Relaxed point defects in Ga27As26N (P1)

Each is one defect in a periodic cell, named by the atoms that it adds and removes. Nearby atoms may have rearranged, and its site needn't be the most stable one. Unless it was free, the lattice is the bulk crystal's, which may come from another functional.

Pb in place of one Ga atom (As52Ga53N2Pb, charge -1), loosely relaxed in r2SCAN:
108
Lattice="-13.7637 0.0011 0.0001 -5.7343 13.1321 0.0014 -1.1463 -5.314 -13.2642" pbc="T T T"
As -13.778 5.414 -12.872
As -6.868 5.486 -12.937
Ga -18.357 4.622 -12.793
Ga -11.459 4.678 -12.77
As -4.584 2.212 -12.404
As -11.46 2.268 -12.38
Ga -16.053 1.423 -12.283
Ga -9.154 1.464 -12.264
As -16.056 -0.952 -11.756
Ga -13.718 -1.729 -11.72
Ga -6.865 -1.749 -11.721
As -9.181 -0.931 -11.706
As -13.768 -4.166 -11.445
As -6.908 -4.172 -11.413
Ga -17.223 8.114 -11.351
Ga -10.321 8.231 -11.314
As -17.211 5.706 -10.943
As -10.314 5.818 -10.933
Ga -14.935 4.865 -10.772
Ga -8.014 5.026 -10.848
As -7.981 2.652 -10.532
As -14.963 2.436 -10.371
Ga -12.638 1.742 -10.296
Ga -5.764 1.735 -10.318
As -12.603 -0.657 -9.818
As -5.789 -0.665 -9.81
Ga -10.216 -1.509 -9.48
Ga -3.352 -1.288 -9.511
As -16.103 9.201 -9.485
As -3.421 -3.783 -9.446
Ga -13.812 8.418 -9.327
Ga -6.883 8.458 -9.339
As -13.79 6.022 -8.971
As -6.851 6.043 -8.971
Ga -11.478 5.288 -8.854
Ga -18.328 5.17 -8.844
As -11.561 2.922 -8.485
As -4.56 2.738 -8.445
Pb -9.147 1.577 -8.255
Ga -16.09 1.672 -8.281
N -2.334 -0.364 -7.985
Ga -7.267 -1.252 -7.85
N -9.214 -1.11 -7.872
Ga -14.135 -1.016 -7.886
As -12.633 9.497 -7.498
As -19.568 9.656 -7.52
Ga -17.263 8.755 -7.395
Ga -10.315 8.762 -7.386
As -17.245 6.332 -7.007
As -10.319 6.369 -7.004
Ga -14.958 5.473 -6.906
Ga -8.012 5.604 -6.877
As -14.97 3.037 -6.517
Ga -12.64 2.345 -6.397
As -7.968 3.264 -6.39
Ga -3.354 -0.779 -6.253
Ga -5.754 2.332 -6.35
Ga -10.215 -1.021 -6.217
As -12.603 -0.093 -6.151
As -5.788 -0.108 -6.154
As -9.16 9.951 -5.607
As -16.083 9.782 -5.535
Ga -13.792 8.973 -5.429
Ga -6.889 9.094 -5.417
As -13.791 6.566 -5.048
As -6.879 6.695 -5.033
Ga -11.47 5.837 -4.922
Ga -4.605 5.829 -4.906
As -11.455 3.434 -4.544
As -4.58 3.42 -4.504
Ga -16.046 2.642 -4.369
Ga -9.144 2.65 -4.374
As -9.178 0.196 -4.25
As -2.288 0.213 -4.209
Ga -6.861 -0.585 -4.005
Ga -13.712 -0.534 -4.011
As -12.641 10.135 -3.599
As -5.733 10.189 -3.576
Ga -10.321 9.408 -3.501
Ga -17.221 9.339 -3.44
As -17.213 6.932 -3.066
As -10.314 6.984 -3.108
Ga -8.032 6.145 -2.958
Ga -14.917 6.131 -2.933
As -14.901 3.738 -2.502
As -8.043 3.744 -2.478
Ga -5.747 2.926 -2.421
Ga -12.584 2.979 -2.439
Ga -10.29 -0.263 -2.09
Ga -3.432 -0.271 -2.068
As -5.746 0.499 -2.116
As -12.588 0.566 -2.144
As -16.054 10.464 -1.618
As -9.179 10.467 -1.622
Ga -13.761 9.653 -1.483
Ga -6.883 9.664 -1.489
As -13.752 7.245 -1.105
As -6.892 7.245 -1.115
Ga -4.601 6.439 -0.976
Ga -11.437 6.497 -0.985
As -4.597 4.038 -0.572
As -11.454 4.085 -0.573
Ga -2.288 3.26 -0.388
Ga -9.158 3.276 -0.344
As -9.176 0.83 -0.175
As -2.297 0.838 -0.181
Ga -13.747 0.069 -0.059
Ga -6.885 0.014 0.001

Pb in place of one Ga atom (As52Ga53N2Pb, atomic moments summing to 0.6 μB), loosely relaxed in r2SCAN:
108
Lattice="-13.7637 0.0011 0.0001 -5.7343 13.1321 0.0014 -1.1463 -5.314 -13.2642" pbc="T T T"
As -13.776 5.406 -12.869
As -6.873 5.462 -12.919
Ga -18.351 4.632 -12.784
Ga -11.461 4.662 -12.775
As -4.574 2.219 -12.411
As -11.464 2.251 -12.387
Ga -16.05 1.417 -12.289
Ga -9.171 1.428 -12.297
As -16.055 -0.956 -11.759
Ga -6.852 -1.755 -11.731
Ga -13.728 -1.749 -11.729
As -9.174 -0.949 -11.725
As -13.765 -4.178 -11.434
As -6.9 -4.177 -11.42
Ga -17.206 8.145 -11.333
Ga -10.317 8.221 -11.314
As -17.202 5.727 -10.936
As -10.317 5.799 -10.935
Ga -14.933 4.868 -10.77
Ga -8.027 4.995 -10.826
As -7.961 2.588 -10.555
As -14.974 2.436 -10.373
Ga -12.66 1.721 -10.321
Ga -5.721 1.711 -10.32
As -12.621 -0.664 -9.827
As -5.766 -0.675 -9.818
Ga -10.227 -1.445 -9.503
Ga -3.33 -1.302 -9.511
As -16.077 9.248 -9.46
As -9.156 9.339 -9.444
Ga -13.797 8.421 -9.333
Ga -6.887 8.445 -9.334
As -13.78 6.018 -8.969
As -6.852 6.022 -8.97
Ga -11.466 5.276 -8.853
Ga -18.318 5.176 -8.842
As -4.547 2.743 -8.452
As -11.61 2.888 -8.473
Ga -16.084 1.66 -8.279
Pb -9.171 1.67 -8.267
N -2.326 -0.374 -7.98
Ga -7.244 -1.186 -7.859
Ga -14.133 -1.031 -7.882
N -9.212 -0.789 -7.917
As -12.663 9.541 -7.502
As -19.568 9.643 -7.52
Ga -17.26 8.765 -7.392
Ga -10.338 8.78 -7.393
As -17.24 6.342 -7.006
As -10.337 6.373 -7.004
Ga -14.956 5.478 -6.906
Ga -8.037 5.59 -6.893
As -14.98 3.04 -6.516
Ga -12.663 2.333 -6.356
Ga -5.715 2.322 -6.352
As -7.956 3.227 -6.364
Ga -10.227 -0.946 -6.208
Ga -3.337 -0.794 -6.245
As -12.621 -0.095 -6.139
As -5.77 -0.106 -6.142
As -16.071 9.831 -5.563
As -9.162 9.938 -5.609
Ga -13.795 8.986 -5.425
Ga -6.894 9.069 -5.425
As -13.793 6.575 -5.052
As -6.89 6.665 -5.042
Ga -11.478 5.838 -4.916
Ga -4.605 5.829 -4.91
As -11.464 3.433 -4.531
As -4.574 3.423 -4.499
Ga -16.044 2.632 -4.365
Ga -9.164 2.635 -4.346
As -9.177 0.193 -4.226
As -2.293 0.205 -4.2
Ga -13.728 -0.556 -4
Ga -6.857 -0.587 -3.999
As -12.639 10.135 -3.596
As -5.741 10.17 -3.581
Ga -17.216 9.365 -3.456
Ga -10.321 9.403 -3.5
As -17.205 6.951 -3.088
As -10.318 6.979 -3.105
Ga -8.039 6.138 -2.961
Ga -14.917 6.131 -2.938
As -14.905 3.737 -2.502
As -8.04 3.742 -2.479
Ga -5.743 2.925 -2.418
Ga -12.597 2.961 -2.427
Ga -10.305 -0.275 -2.072
Ga -3.434 -0.282 -2.059
As -12.602 0.545 -2.135
As -5.744 0.5 -2.114
As -16.055 10.459 -1.615
As -9.176 10.456 -1.62
Ga -13.76 9.652 -1.482
Ga -6.88 9.656 -1.486
As -13.754 7.243 -1.11
As -6.886 7.239 -1.126
Ga -11.449 6.477 -0.99
Ga -4.587 6.45 -0.991
As -4.586 4.046 -0.579
As -11.454 4.068 -0.572
Ga -2.285 3.248 -0.388
Ga -9.161 3.257 -0.355
As -9.173 0.819 -0.172
As -2.292 0.825 -0.176
Ga -6.881 0.004 -0.001
Ga -13.748 0.051 -0.04

Pb in place of one Ga atom (As130Ga134N5Pb, charge +1), relaxed in r2SCAN:
270
Lattice="-6.8831 -7.817 13.2629 -12.6162 13.1326 0.0014 -14.9099 -5.3128 -13.2642" pbc="T T T"
As -13.774 -4.179 -11.419
As -24.08 5.758 -10.918
Ga -21.815 4.88 -10.761
Ga -19.517 1.719 -10.3
As -21.832 2.455 -10.349
As -19.514 -0.663 -9.825
Ga -17.09 -1.309 -9.511
As -17.187 -3.797 -9.437
Ga -14.924 -4.707 -9.321
As -27.51 6.004 -8.957
As -20.626 5.987 -8.955
Ga -25.201 5.183 -8.833
Ga -18.313 5.181 -8.829
As -18.312 2.747 -8.444
As -25.195 2.751 -8.447
Ga -22.966 1.667 -8.277
Ga -16.086 1.661 -8.278
N -22.974 -0.369 -7.975
N -16.093 -0.373 -7.98
Ga -21.022 -1.04 -7.879
Ga -14.144 -1.045 -7.88
As -20.723 -3.493 -7.51
As -13.838 -3.498 -7.514
Ga -11.521 -4.355 -7.396
Ga -18.401 -4.333 -7.397
As -18.381 -6.76 -7.007
As -24.116 6.357 -7.004
As -17.233 6.362 -6.999
Ga -16.102 -7.646 -6.914
Ga -21.834 5.482 -6.904
As -21.85 3.046 -6.525
As -28.726 3.052 -6.529
As -14.992 3.053 -6.513
Ga -26.407 2.33 -6.37
Ga -19.53 2.329 -6.368
Ga -12.69 2.321 -6.31
Ga -10.226 -0.871 -6.212
Ga -23.979 -0.792 -6.241
Ga -17.099 -0.799 -6.246
As -26.407 -0.087 -6.128
As -19.524 -0.09 -6.13
As -12.637 -0.098 -6.134
As -24.087 -3.193 -5.608
As -17.199 -3.199 -5.612
As -10.324 -3.247 -5.59
Ga -21.833 -4.105 -5.436
Ga -14.948 -4.117 -5.442
Ga -20.672 9.007 -5.425
As -21.825 -6.52 -5.055
As -14.943 -6.531 -5.065
As -20.673 6.594 -5.052
Ga -19.516 -7.289 -4.916
Ga -25.251 5.839 -4.91
Ga -18.362 5.836 -4.903
As -19.506 -9.695 -4.527
As -25.246 3.435 -4.525
As -18.372 3.433 -4.52
As -11.476 3.454 -4.523
Ga -29.82 2.636 -4.394
Ga -22.943 2.633 -4.387
Ga -16.075 2.631 -4.37
Ga -9.192 2.63 -4.306
As -29.825 0.213 -4.202
As -22.944 0.211 -4.197
As -16.063 0.206 -4.202
As -9.175 0.202 -4.204
Ga -27.504 -0.569 -3.989
Ga -20.624 -0.579 -3.993
Ga -13.744 -0.58 -3.992
Ga -6.851 -0.578 -3.983
As -27.546 -2.973 -3.581
As -20.671 -2.985 -3.592
As -13.789 -2.99 -3.596
As -6.9 -2.986 -3.59
Ga -25.233 -3.722 -3.494
Ga -18.356 -3.726 -3.503
Ga -11.479 -3.744 -3.476
Ga -17.196 9.413 -3.492
As -18.355 -6.146 -3.1
As -24.085 6.971 -3.091
As -17.198 6.99 -3.096
Ga -16.075 -6.995 -2.966
Ga -22.95 -6.984 -2.948
Ga -21.798 6.134 -2.944
Ga -14.919 6.144 -2.944
As -28.687 3.742 -2.52
As -21.809 3.738 -2.514
As -14.921 3.746 -2.517
As -8.031 3.753 -2.477
Ga -20.639 -10.192 -2.428
Ga -26.384 2.941 -2.429
Ga -19.507 2.941 -2.422
Ga -12.62 2.947 -2.423
Ga -30.959 -0.277 -2.061
Ga -24.08 -0.281 -2.057
Ga -17.2 -0.273 -2.058
Ga -10.317 -0.276 -2.054
Ga -3.432 -0.275 -2.058
As -26.386 0.521 -2.106
As -19.509 0.518 -2.11
As -12.622 0.525 -2.122
As -5.742 0.517 -2.103
As -24.094 -2.672 -1.61
As -17.213 -2.667 -1.62
As -10.321 -2.671 -1.617
As -16.057 10.466 -1.612
Ga -28.675 -3.474 -1.477
Ga -21.796 -3.475 -1.483
Ga -14.92 -3.477 -1.491
Ga -8.022 -3.481 -1.48
Ga -13.759 9.655 -1.479
As -21.801 -5.881 -1.101
As -14.908 -5.888 -1.135
As -20.637 7.246 -1.108
As -13.768 7.247 -1.1
Ga -26.376 -6.658 -0.988
Ga -19.495 -6.66 -0.999
Ga -12.6 -6.664 -0.987
Ga -18.328 6.481 -0.987
Ga -11.46 6.48 -0.986
As -19.492 -9.07 -0.58
As -25.23 4.059 -0.58
As -18.347 4.067 -0.583
As -11.464 4.067 -0.581
Ga -24.077 -9.882 -0.395
Ga -17.199 -9.885 -0.399
Ga -22.934 3.247 -0.391
Ga -16.051 3.26 -0.393
Ga -9.171 3.255 -0.36
As -29.822 0.824 -0.168
As -22.939 0.822 -0.168
As -16.056 0.833 -0.172
As -9.176 0.826 -0.164
As -2.295 0.825 -0.168
Ga -21.792 -13.119 -0.003
Ga -27.525 0.01 -0.001
Ga -20.64 0.016 0.001
Ga -13.755 0.032 -0.01
Ga -6.88 0.011 0.008
As -27.548 -2.403 0.399
As -20.667 -2.401 0.393
As -13.763 -2.385 0.361
As -6.894 -2.405 0.392
As -12.634 10.729 0.397
Ga -25.237 -3.161 0.498
Ga -11.451 -3.157 0.493
Ga -18.355 -3.148 0.483
Ga -17.195 9.971 0.497
Ga -10.324 9.964 0.497
Ga -16.069 -6.422 0.931
As -25.244 -5.571 0.875
As -18.348 -5.563 0.86
As -11.434 -5.572 0.857
As -17.193 7.563 0.877
As -10.32 7.557 0.877
Ga -22.954 -6.395 0.987
Ga -21.755 6.739 0.994
Ga -14.895 6.745 1.005
Ga -8.023 6.744 1.009
Ga -20.617 -9.573 1.526
As -22.942 -8.771 1.507
As -16.06 -8.781 1.513
Ga -26.347 3.559 1.526
Ga -19.462 3.575 1.532
Ga -12.584 3.572 1.532
Ga -5.701 3.558 1.535
As -21.792 4.362 1.507
As -14.911 4.366 1.506
As -8.025 4.367 1.523
As -26.389 1.136 1.844
As -19.508 1.15 1.844
As -12.622 1.147 1.842
Ga -30.966 0.361 1.945
As -5.743 1.135 1.851
Ga -24.074 0.384 1.955
Ga -17.192 0.409 1.954
Ga -10.31 0.39 1.961
Ga -3.428 0.383 1.957
As -24.084 -2.045 2.347
As -17.205 -2.024 2.33
As -10.308 -2.041 2.342
As -3.433 -2.045 2.346
Ga -21.823 -2.93 2.489
Ga -8.043 -2.927 2.499
Ga -14.921 -2.835 2.461
Ga -13.786 10.207 2.501
As -14.839 -5.286 2.703
Ga -19.561 -6.127 2.898
Ga -12.559 -6.111 2.949
As -21.86 -5.363 2.896
As -8.06 -5.358 2.907
As -13.799 7.776 2.912
Ga -18.357 7.043 2.961
Ga -11.485 7.037 2.961
As -19.511 -8.491 3.439
As -12.639 -8.485 3.436
As -18.366 4.661 3.439
As -11.486 4.655 3.438
Ga -17.1 -9.205 3.748
As -29.808 1.467 3.822
As -22.932 1.53 3.824
As -16.036 1.53 3.823
As -9.158 1.519 3.828
Ga -22.82 4.017 3.754
Ga -15.94 4.021 3.752
Ga -9.059 4.009 3.76
Ga -27.531 0.588 3.939
Ga -20.666 0.637 3.938
Ga -13.769 0.63 3.938
Ga -6.894 0.61 3.947
As -20.666 -1.788 4.299
As -13.731 -1.797 4.3
As -6.865 -1.814 4.306
Ga -11.419 -2.623 4.426
Ga -4.552 -2.63 4.43
Ga -18.348 -2.541 4.412
As -11.414 -5.058 4.818
As -18.536 -4.968 4.797
As -17.16 8.069 4.819
Ga -9.182 -6.148 4.985
Pb -16.076 -6.036 4.974
Ga -14.933 6.986 4.984
N -16.091 -8.367 5.311
N -21.824 4.95 5.284
N -14.944 4.95 5.284
Ga -14.117 -8.928 5.394
Ga -19.87 4.284 5.386
Ga -12.992 4.281 5.385
As -26.443 1.776 5.758
As -19.574 1.831 5.751
As -12.69 1.828 5.753
Ga -24.117 0.966 5.871
Ga -17.25 1.006 5.862
Ga -10.37 0.985 5.867
As -17.239 -1.422 6.256
As -10.347 -1.443 6.255
Ga -21.838 -2.325 6.367
Ga -8.067 -2.326 6.357
Ga -14.939 -2.225 6.361
As -8.075 -4.763 6.737
Ga -12.568 -5.502 6.913
As -14.847 -4.628 6.918
Ga -18.371 7.645 6.894
Ga -22.822 4.518 7.021
Ga -15.95 4.527 7.017
As -12.642 -7.918 7.133
As -18.376 5.229 7.135
As -22.93 2.118 7.653
As -16.05 2.128 7.653
Ga -20.673 1.212 7.829
Ga -13.79 1.233 7.835
As -20.676 -1.206 8.209
As -13.777 -1.18 8.233
Ga -11.47 -1.971 8.349
Ga -18.366 -1.955 8.353
As -11.446 -4.376 8.758
Ga -9.142 -5.18 8.886
As -9.176 -7.605 9.063
Ga -19.472 4.737 9.274
As -19.517 2.33 9.674
Ga -17.198 1.603 9.768
As -17.204 -0.822 10.169
As -10.324 -0.83 10.172
Ga -14.926 -1.668 10.327
Ga -12.61 -4.881 10.843
As -8.027 -4.067 10.757
As -18.357 5.832 11.155
As -16.062 2.645 11.655
As -13.773 -0.568 12.17
As -11.464 -3.757 12.687

Pb in place of one Ga atom (As52Ga53N2Pb, charge +1), loosely relaxed in HSE06:
108
Lattice="-13.7637 0.0011 0.0001 -5.7343 13.1321 0.0014 -1.1463 -5.314 -13.2642" pbc="T T T"
As -13.782 5.414 -12.87
As -6.88 5.437 -12.907
Ga -18.342 4.655 -12.773
Ga -11.469 4.67 -12.778
As -4.57 2.238 -12.417
As -11.464 2.257 -12.401
Ga -16.047 1.42 -12.285
Ga -9.191 1.399 -12.323
As -16.06 -0.953 -11.756
Ga -6.847 -1.753 -11.73
Ga -13.734 -1.748 -11.731
As -9.174 -0.958 -11.738
As -13.77 -4.172 -11.431
As -6.893 -4.175 -11.423
Ga -17.201 8.19 -11.315
Ga -10.31 8.223 -11.31
As -17.198 5.765 -10.923
As -10.315 5.791 -10.932
Ga -14.938 4.883 -10.773
Ga -8.035 4.974 -10.805
As -7.966 2.52 -10.539
Ga -12.669 1.699 -10.357
As -14.97 2.45 -10.367
Ga -5.682 1.702 -10.316
As -12.631 -0.665 -9.822
As -5.755 -0.669 -9.818
Ga -10.22 -1.363 -9.507
Ga -3.322 -1.302 -9.507
As -16.055 9.303 -9.439
As -9.155 9.341 -9.438
Ga -13.783 8.434 -9.331
Ga -6.889 8.443 -9.333
As -13.78 6.016 -8.964
As -6.854 6.016 -8.967
Ga -11.459 5.274 -8.853
Ga -18.312 5.189 -8.84
As -11.624 2.844 -8.463
As -4.534 2.753 -8.45
Ga -16.075 1.657 -8.278
Pb -9.195 1.796 -8.293
N -9.21 -0.518 -7.954
N -2.327 -0.371 -7.979
Ga -7.246 -1.099 -7.868
Ga -14.147 -1.035 -7.881
As -19.579 9.642 -7.516
As -12.686 9.601 -7.509
Ga -17.264 8.789 -7.394
Ga -10.359 8.803 -7.397
As -17.235 6.361 -7.01
As -10.348 6.377 -7.005
Ga -14.957 5.488 -6.898
Ga -8.053 5.577 -6.906
As -14.991 3.048 -6.514
Ga -5.691 2.316 -6.355
As -7.979 3.167 -6.367
Ga -12.683 2.328 -6.315
Ga -10.226 -0.856 -6.218
Ga -3.329 -0.792 -6.246
As -12.637 -0.091 -6.138
As -5.762 -0.097 -6.135
As -16.057 9.894 -5.598
As -9.168 9.942 -5.614
Ga -13.795 9.01 -5.43
Ga -6.911 9.049 -5.431
As -13.794 6.595 -5.051
As -6.891 6.634 -5.043
Ga -4.591 5.845 -4.91
Ga -11.483 5.858 -4.909
As -4.579 3.442 -4.504
As -11.473 3.452 -4.523
Ga -16.05 2.635 -4.359
Ga -9.194 2.623 -4.314
As -9.174 0.196 -4.206
As -2.292 0.207 -4.202
Ga -13.735 -0.569 -3.991
Ga -6.851 -0.581 -3.989
As -12.639 10.142 -3.595
As -5.748 10.155 -3.589
Ga -17.207 9.396 -3.48
Ga -10.322 9.413 -3.5
As -17.211 6.979 -3.082
As -10.328 6.991 -3.092
Ga -8.051 6.144 -2.96
Ga -14.928 6.141 -2.943
As -14.91 3.746 -2.504
As -8.035 3.75 -2.484
Ga -5.739 2.929 -2.419
Ga -12.609 2.95 -2.419
Ga -10.316 -0.28 -2.057
Ga -3.433 -0.278 -2.06
As -12.615 0.529 -2.122
As -5.741 0.509 -2.109
As -16.057 10.457 -1.615
As -9.182 10.46 -1.619
Ga -13.761 9.656 -1.484
Ga -6.888 9.66 -1.492
As -13.768 7.25 -1.114
As -6.889 7.248 -1.13
Ga -11.466 6.474 -0.991
Ga -4.59 6.456 -0.988
As -4.586 4.048 -0.578
As -11.459 4.064 -0.574
Ga -9.171 3.248 -0.367
Ga -2.287 3.25 -0.388
As -9.177 0.82 -0.168
As -2.297 0.826 -0.173
Ga -13.759 0.035 -0.019
Ga -6.883 0.01 -0.001

Pb in place of one Ga atom (As52Ga53N2Pb, atomic moments summing to 0.6 μB), relaxed in HSE06:
108
Lattice="-13.7637 0.0011 0.0001 -5.7343 13.1321 0.0014 -1.1463 -5.314 -13.2642" pbc="T T T"
As -13.78 5.407 -12.87
As -6.873 5.46 -12.922
Ga -18.348 4.636 -12.786
Ga -11.464 4.665 -12.775
As -4.572 2.221 -12.412
As -11.462 2.254 -12.39
Ga -16.048 1.412 -12.286
Ga -9.172 1.424 -12.296
As -16.055 -0.962 -11.756
Ga -6.854 -1.755 -11.725
Ga -13.724 -1.744 -11.724
As -9.176 -0.952 -11.723
As -13.767 -4.172 -11.433
As -6.898 -4.178 -11.422
Ga -17.21 8.148 -11.334
Ga -10.313 8.224 -11.315
As -17.204 5.73 -10.934
As -10.315 5.801 -10.936
Ga -14.937 4.867 -10.772
Ga -8.025 4.994 -10.827
As -7.966 2.583 -10.547
As -14.968 2.435 -10.37
Ga -12.654 1.715 -10.324
Ga -5.72 1.71 -10.319
As -12.614 -0.668 -9.818
As -5.768 -0.675 -9.811
Ga -10.218 -1.444 -9.496
Ga -3.333 -1.298 -9.508
As -16.078 9.247 -9.461
As -9.153 9.343 -9.444
Ga -13.794 8.421 -9.333
Ga -6.884 8.445 -9.333
As -13.785 6.017 -8.969
As -6.851 6.025 -8.971
Ga -11.468 5.279 -8.856
Ga -18.317 5.175 -8.841
As -4.544 2.741 -8.451
As -11.604 2.887 -8.473
Ga -16.081 1.658 -8.279
Pb -9.172 1.68 -8.27
N -2.329 -0.372 -7.981
Ga -7.252 -1.185 -7.858
Ga -14.141 -1.031 -7.884
N -9.21 -0.788 -7.918
As -12.658 9.542 -7.503
As -19.569 9.646 -7.518
Ga -17.264 8.764 -7.394
Ga -10.334 8.779 -7.394
As -17.24 6.34 -7.004
As -10.336 6.369 -7.004
Ga -14.958 5.473 -6.905
Ga -8.034 5.593 -6.893
As -14.981 3.036 -6.514
Ga -12.663 2.329 -6.355
Ga -5.719 2.321 -6.355
As -7.964 3.225 -6.368
Ga -10.22 -0.945 -6.215
Ga -3.339 -0.788 -6.249
As -12.618 -0.101 -6.147
As -5.772 -0.107 -6.146
As -16.07 9.832 -5.566
As -9.166 9.945 -5.61
Ga -13.792 8.983 -5.428
Ga -6.9 9.07 -5.426
As -13.792 6.572 -5.051
As -6.887 6.665 -5.038
Ga -11.476 5.839 -4.914
Ga -4.603 5.83 -4.906
As -11.465 3.435 -4.533
As -4.578 3.424 -4.503
Ga -16.046 2.633 -4.363
Ga -9.168 2.631 -4.345
As -9.177 0.19 -4.227
As -2.292 0.205 -4.203
Ga -13.726 -0.554 -4.006
Ga -6.857 -0.586 -4
As -12.638 10.134 -3.598
As -5.741 10.17 -3.584
Ga -17.214 9.366 -3.458
Ga -10.32 9.406 -3.498
As -17.208 6.952 -3.078
As -10.319 6.981 -3.101
Ga -8.04 6.137 -2.96
Ga -14.918 6.132 -2.938
As -14.904 3.738 -2.503
As -8.038 3.74 -2.483
Ga -5.74 2.926 -2.418
Ga -12.596 2.959 -2.427
Ga -10.303 -0.274 -2.074
Ga -3.433 -0.278 -2.063
As -12.603 0.542 -2.135
As -5.745 0.501 -2.115
As -16.051 10.458 -1.618
As -9.178 10.459 -1.62
Ga -13.758 9.648 -1.485
Ga -6.883 9.657 -1.49
As -13.755 7.242 -1.108
As -6.89 7.242 -1.126
Ga -4.592 6.447 -0.985
Ga -11.447 6.475 -0.988
As -4.588 4.041 -0.574
As -11.453 4.065 -0.572
Ga -2.287 3.25 -0.388
Ga -9.16 3.257 -0.356
As -9.174 0.819 -0.172
As -2.293 0.827 -0.177
Ga -6.882 0.004 -0.002
Ga -13.748 0.05 -0.037

Pb in place of one Ga atom (As52Ga53N2Pb, charge -1), loosely relaxed in HSE06:
108
Lattice="-13.7637 0.0011 0.0001 -5.7343 13.1321 0.0014 -1.1463 -5.314 -13.2642" pbc="T T T"
As -13.78 5.415 -12.869
As -6.866 5.492 -12.94
Ga -18.357 4.625 -12.795
Ga -11.462 4.673 -12.768
As -4.579 2.213 -12.406
As -11.459 2.262 -12.382
Ga -16.05 1.416 -12.283
Ga -9.154 1.459 -12.263
As -16.055 -0.959 -11.754
Ga -13.714 -1.726 -11.715
Ga -6.867 -1.745 -11.715
As -9.184 -0.933 -11.701
As -13.766 -4.161 -11.443
As -6.904 -4.169 -11.419
Ga -17.223 8.116 -11.354
Ga -10.318 8.234 -11.314
As -17.215 5.707 -10.941
As -10.314 5.818 -10.935
Ga -14.939 4.863 -10.771
Ga -8.014 5.024 -10.85
As -7.983 2.649 -10.526
As -14.962 2.432 -10.369
Ga -12.633 1.741 -10.293
Ga -5.762 1.731 -10.32
As -12.6 -0.656 -9.811
As -5.792 -0.665 -9.797
Ga -10.213 -1.509 -9.47
Ga -3.351 -1.285 -9.507
As -16.106 9.202 -9.488
As -3.417 -3.78 -9.445
Ga -13.81 8.424 -9.331
Ga -6.878 8.459 -9.337
As -13.795 6.03 -8.973
As -6.851 6.044 -8.973
Ga -11.483 5.291 -8.857
Ga -18.328 5.167 -8.841
As -11.55 2.925 -8.481
As -4.558 2.735 -8.449
Pb -9.145 1.593 -8.253
Ga -16.089 1.668 -8.281
N -2.336 -0.364 -7.982
N -9.219 -1.104 -7.873
Ga -14.14 -1.016 -7.888
Ga -7.285 -1.254 -7.849
As -12.631 9.496 -7.498
As -19.565 9.658 -7.52
Ga -17.263 8.751 -7.396
Ga -10.316 8.756 -7.389
As -17.244 6.328 -7.004
As -10.318 6.36 -7.006
Ga -14.957 5.469 -6.907
Ga -8.008 5.612 -6.875
As -14.97 3.032 -6.516
Ga -12.637 2.343 -6.397
Ga -5.755 2.335 -6.355
As -7.973 3.27 -6.392
Ga -3.354 -0.776 -6.253
Ga -10.211 -1.026 -6.225
As -12.6 -0.095 -6.16
As -5.792 -0.105 -6.163
As -9.163 9.954 -5.611
As -16.088 9.779 -5.533
Ga -13.793 8.972 -5.43
Ga -6.889 9.098 -5.419
As -13.788 6.564 -5.048
As -6.877 6.701 -5.027
Ga -11.466 5.839 -4.92
Ga -4.607 5.827 -4.902
As -11.456 3.437 -4.545
As -4.58 3.419 -4.506
Ga -16.045 2.64 -4.367
Ga -9.147 2.647 -4.376
As -9.181 0.192 -4.254
As -2.29 0.211 -4.208
Ga -6.862 -0.581 -4.011
Ga -13.713 -0.532 -4.02
As -12.64 10.136 -3.603
As -5.734 10.193 -3.577
Ga -10.32 9.411 -3.501
Ga -17.223 9.339 -3.436
As -17.213 6.931 -3.061
As -10.316 6.986 -3.101
Ga -8.033 6.143 -2.958
Ga -14.915 6.132 -2.934
As -14.899 3.739 -2.502
As -8.042 3.741 -2.484
Ga -5.743 2.929 -2.42
Ga -12.583 2.977 -2.438
Ga -10.293 -0.265 -2.093
Ga -3.434 -0.271 -2.068
As -5.748 0.503 -2.119
As -12.591 0.564 -2.148
As -16.05 10.464 -1.618
As -9.181 10.466 -1.619
Ga -13.757 9.653 -1.485
Ga -6.882 9.667 -1.49
As -13.753 7.246 -1.106
As -6.896 7.248 -1.117
Ga -4.603 6.439 -0.973
Ga -11.441 6.488 -0.983
As -4.595 4.036 -0.567
As -11.449 4.076 -0.571
Ga -2.288 3.258 -0.388
Ga -9.151 3.275 -0.345
As -9.178 0.828 -0.179
As -2.296 0.836 -0.181
Ga -13.744 0.075 -0.056
Ga -6.885 0.014 -0.002
